Relaxed structures: bilayer VI2

The layers stand free in vacuum.

One layer alone (2 I and 1 V atoms), relaxed in r2SCAN+rVV10:
3
Lattice="4.0806 0 0 -2.0403 3.5339 0 0 0 25.92" pbc="T T F"
I 2.04 1.178 14.725
V 0 0 16.324
I 0 2.356 17.923
